Relaxed crystal structures

SrCa3Se4 (Pm-3m), relaxed in r2SCAN+rVV10:
{"group": "Pm-3m", "cell": {"a": 6.005}, "sites": [["Sr", "1a", 0, 0, 0], ["Ca", "3c", 0, 0.5, 0.5], ["Se", "1b", 0.5, 0.5, 0.5], ["Se", "3d", 0.5, 0, 0]]}

SrCa3Se4 (Cmmm), relaxed in r2SCAN+rVV10:
{"group": "Cmmm", "cell": {"a": 8.482, "b": 11.993, "c": 4.239}, "sites": [["Sr", "2a", 0, 0, 0], ["Ca", "2b", 0.5, 0, 0], ["Ca", "4f", 0.25, 0.25, 0.5], ["Se", "4h", 0.2591, 0, 0.5], ["Se", "4i", 0, 0.2545, 0]]}

Ca3MgSe4 (Cmmm), relaxed in r2SCAN+rVV10:
{"group": "Cmmm", "cell": {"a": 8.201, "b": 11.612, "c": 4.1}, "sites": [["Mg", "2a", 0, 0, 0], ["Ca", "2b", 0.5, 0, 0], ["Ca", "4f", 0.25, 0.25, 0.5], ["Se", "4h", 0.2365, 0, 0.5], ["Se", "4i", 0, 0.244, 0]]}

Sr3CaSe4 (Cmmm), relaxed in r2SCAN+rVV10:
{"group": "Cmmm", "cell": {"a": 8.72, "b": 12.329, "c": 4.359}, "sites": [["Ca", "2a", 0, 0, 0], ["Sr", "2b", 0.5, 0, 0], ["Sr", "4f", 0.25, 0.25, 0.5], ["Se", "4h", 0.2414, 0, 0.5], ["Se", "4i", 0, 0.2456, 0]]}

Ca3SnSe4 (Cmmm), relaxed in r2SCAN+rVV10:
{"group": "Cmmm", "cell": {"a": 8.437, "b": 11.907, "c": 4.199}, "sites": [["Sn", "2a", 0, 0, 0], ["Ca", "2b", 0.5, 0, 0], ["Ca", "4f", 0.25, 0.25, 0.5], ["Se", "4h", 0.2555, 0, 0.5], ["Se", "4i", 0, 0.2524, 0]]}

SrCa3Se4 (R-3m), relaxed in r2SCAN+rVV10:
{"group": "R-3m", "cell": {"a": 4.238, "c": 41.532}, "sites": [["Sr", "3a", 0, 0, 0], ["Ca", "3b", 0, 0, 0.5], ["Ca", "6c", 0, 0, 0.2479], ["Se", "6c", 0, 0, 0.3783], ["Se", "6c", 0, 0, 0.126]]}

SrCa3Se4 (R-3m), relaxed in r2SCAN+rVV10:
{"group": "R-3m", "cell": {"a": 4.238, "c": 83.073}, "sites": [["Sr", "6c", 0, 0, 0.3109], ["Ca", "6c", 0, 0, 0.0651], ["Ca", "6c", 0, 0, 0.187], ["Ca", "6c", 0, 0, 0.4391], ["Se", "3a", 0, 0, 0], ["Se", "3b", 0, 0, 0.5], ["Se", "6c", 0, 0, 0.126], ["Se", "6c", 0, 0, 0.2479], ["Se", "6c", 0, 0, 0.3782]]}

SrCa3Se4 (P-3m1), relaxed in r2SCAN+rVV10:
{"group": "P-3m1", "cell": {"a": 4.165, "c": 14.511}, "sites": [["Sr", "1a", 0, 0, 0], ["Ca", "1b", 0, 0, 0.5], ["Ca", "2c", 0, 0, 0.2553], ["Se", "2d", "1/3", "2/3", 0.1344], ["Se", "2d", "1/3", "2/3", 0.6223]]}

SrCa3Se4 (P63mc), relaxed in r2SCAN+rVV10:
{"group": "P6_3mc", "cell": {"a": 4.217, "c": 28.079}, "sites": [["Sr", "2b", "1/3", "2/3", 0.0669], ["Ca", "2a", 0, 0, 0.1936], ["Ca", "2a", 0, 0, 0.3196], ["Ca", "2b", "1/3", "2/3", 0.4401], ["Se", "2a", 0, 0, 0.0001], ["Se", "2b", "1/3", "2/3", 0.6337], ["Se", "2b", "1/3", "2/3", 0.2566], ["Se", "2b", "1/3", "2/3", 0.8797]]}
